Relaxed point defects in Zr3TiO8 (I-42m)

Each is one defect in a periodic cell, named by the atoms that it adds and removes. Nearby atoms may have rearranged, and its site needn't be the most stable one. Unless it was free, the lattice is the bulk crystal's, which may come from another functional.

One interstitial B atom (BO40Ti5Zr15, charge +3), loosely relaxed in r2SCAN:
61
Lattice="7.5622 2.5207 -5.2308 -2.5207 7.5622 -5.2308 7.5622 2.5207 5.2308" pbc="T T T"
Zr 7.505 10.219 -7.946
Zr 5.151 7.61 -7.727
O 6.643 8.693 -6.817
O 8.769 11.289 -6.681
O 3.979 8.972 -6.297
O 6.04 6.216 -6.214
O 9.266 8.547 -5.999
Ti 10.101 10.243 -5.254
Ti 5.09 4.95 -5.192
Zr 2.56 7.569 -5.218
Zr 7.439 7.553 -5.218
O 9.267 6.574 -4.463
O 10.899 8.551 -4.465
O 3.882 6.098 -4.358
O 6.122 8.931 -4.255
O 6.163 3.747 -4.173
O -1.124 6.336 -4.177
O 8.936 11.143 -4.168
O 8.732 3.907 -3.781
O 11.429 11.219 -3.781
O 6.537 6.39 -3.672
O 3.611 8.644 -3.664
O 3.564 3.479 -3.513
O 1.476 6.605 -3.515
O 11.692 6.554 -3.439
O 8.474 8.575 -3.443
Zr 5.094 2.387 -2.714
Zr 2.52 5.041 -2.714
Zr 5.076 7.573 -2.67
Zr 7.556 10.113 -2.575
Zr 7.449 4.991 -2.493
Zr 10.08 7.558 -2.522
O 0.931 3.981 -1.763
O 4.113 6.098 -1.765
O 9.105 5.959 -1.739
O 11.057 9.162 -1.739
O 5.962 3.905 -1.579
O 6.15 8.966 -1.568
O 3.833 1.314 -1.451
O 8.624 3.625 -1.063
O 1.331 1.379 -1.04
O 6.561 6.386 -0.982
O 3.708 8.701 -1.041
O 11.464 6.398 -0.878
O 8.7 8.722 -0.882
O 3.339 4.058 -0.767
Ti 2.498 2.362 -0.024
Ti 7.555 2.52 0.011
B 2.521 5.041 -0.002
Zr 5.165 5.05 0.013
Zr 10.04 5.035 0.013
Ti 7.51 7.65 0.04
O 8.721 6.506 0.871
O 6.481 3.675 0.983
O 3.664 1.462 1.063
O 8.993 3.966 1.571
O 6.069 6.217 1.557
Zr 7.524 5.032 2.565
Zr 5.044 2.494 2.655
O 6.448 3.64 3.666
Zr 7.561 2.522 5.179

One interstitial B atom (BO40Ti5Zr15, charge +1), loosely relaxed in r2SCAN:
61
Lattice="7.5622 2.5207 -5.2308 -2.5207 7.5622 -5.2308 7.5622 2.5207 5.2308" pbc="T T T"
Zr 5.029 7.695 -7.844
Zr 7.551 10.142 -7.844
O 3.632 6.525 -6.915
O 1.543 8.547 -6.885
O 6.596 8.587 -6.884
O 4.005 8.972 -6.294
O 6.159 6.137 -6.211
O 9.079 8.873 -5.939
Zr 2.556 7.539 -5.25
Ti 9.963 10.781 -5.33
Ti 5.023 5.036 -5.198
Zr 7.493 7.456 -5.237
Ti 5.052 10.066 -5.197
B 9.65 8.941 -4.609
O 6.147 3.859 -4.287
O 8.932 6.123 -4.265
O 3.957 6.221 -4.278
O 10.947 8.493 -4.343
O 6.245 8.979 -4.252
O -1.151 6.186 -4.239
O 11.35 11.42 -3.786
O 3.684 8.666 -3.73
O 8.588 3.556 -3.588
O 3.541 3.709 -3.6
O 6.499 6.462 -3.633
O 8.701 8.593 -3.563
O 1.518 6.561 -3.465
Zr 4.974 2.553 -2.635
Zr 7.531 5.03 -2.613
Zr 5.065 7.561 -2.616
Zr 7.534 10.204 -2.63
Zr 2.507 5.084 -2.535
Zr 10.225 7.452 -2.501
O 6.088 3.951 -1.657
O 4.065 6.047 -1.676
O 11.266 3.92 -1.585
O 1.031 3.975 -1.624
O 9.024 6.022 -1.644
O 6.359 8.901 -1.592
O 3.942 8.702 -1.156
O 1.506 1.324 -0.956
O 3.648 3.565 -0.987
O 6.458 6.367 -0.99
O 8.72 3.601 -0.945
O 11.433 6.465 -0.939
O 8.866 8.562 -0.87
Ti 7.475 7.635 -0.099
Zr 5.018 4.989 -0.033
Ti 2.553 2.509 0.066
Zr 9.908 5.159 0.077
O 6.428 3.664 0.946
O 3.63 1.299 0.971
O 8.52 6.461 0.973
O 11.25 3.866 1.092
O 3.969 3.77 1.641
O 5.885 6.112 1.622
O 8.889 4.023 1.668
Zr 5.169 2.475 2.568
Zr 7.432 5.167 2.567
O 6.54 3.61 3.583
Zr 7.633 2.562 5.166

One interstitial B atom (BO40Ti5Zr15, charge +2, atomic moments summing to 0.9 μB), loosely relaxed in r2SCAN:
61
Lattice="7.5622 2.5207 -5.2308 -2.5207 7.5622 -5.2308 7.5622 2.5207 5.2308" pbc="T T T"
Zr 7.506 10.239 -7.965
Zr 5.151 7.62 -7.726
O 6.657 8.691 -6.824
O 3.987 8.979 -6.304
O 6.042 6.234 -6.201
O 9.263 8.527 -5.999
Ti 10.112 10.223 -5.256
Ti 5.087 4.956 -5.199
Zr 2.553 7.571 -5.209
Zr 7.446 7.563 -5.211
B 10.084 7.562 -5.224
O 9.262 6.595 -4.448
O 10.905 8.531 -4.449
O 3.887 6.098 -4.348
O 6.126 8.934 -4.26
O 6.155 3.753 -4.184
O -1.117 6.329 -4.185
O 8.919 11.188 -4.153
O 8.712 3.897 -3.785
O 11.448 11.226 -3.785
O 6.544 6.394 -3.66
O 3.634 8.647 -3.679
O 3.561 3.491 -3.501
O 1.48 6.594 -3.502
O 11.683 6.531 -3.433
O 8.482 8.597 -3.437
Zr 5.093 2.365 -2.733
Zr 2.521 5.042 -2.696
Zr 5.078 7.582 -2.663
Zr 7.565 10.142 -2.584
Zr 7.45 4.982 -2.494
Zr 10.08 7.562 -2.519
O 0.939 3.953 -1.747
O 9.098 5.959 -1.741
O 4.106 6.128 -1.749
O 11.064 9.164 -1.741
O 5.948 3.907 -1.588
O 6.187 8.931 -1.572
O 3.856 1.289 -1.454
O 11.263 3.755 -1.455
O 1.316 1.33 -1.076
O 8.614 3.619 -1.07
O 3.721 8.749 -1.076
O 6.562 6.367 -0.97
O 11.437 6.419 -0.866
O 8.724 8.704 -0.869
O 3.342 4.078 -0.767
Ti 2.487 2.382 -0.029
Ti 7.555 2.52 0.012
Zr 5.158 5.043 0.02
Zr 10.046 5.031 0.023
Ti 7.513 7.645 0.033
O 8.718 6.509 0.881
O 6.477 3.673 0.978
O 3.681 1.414 1.077
O 8.971 3.963 1.557
O 6.063 6.212 1.571
Zr 5.035 2.461 2.646
Zr 7.523 5.021 2.572
O 6.411 3.673 3.663
Zr 7.561 2.519 5.141
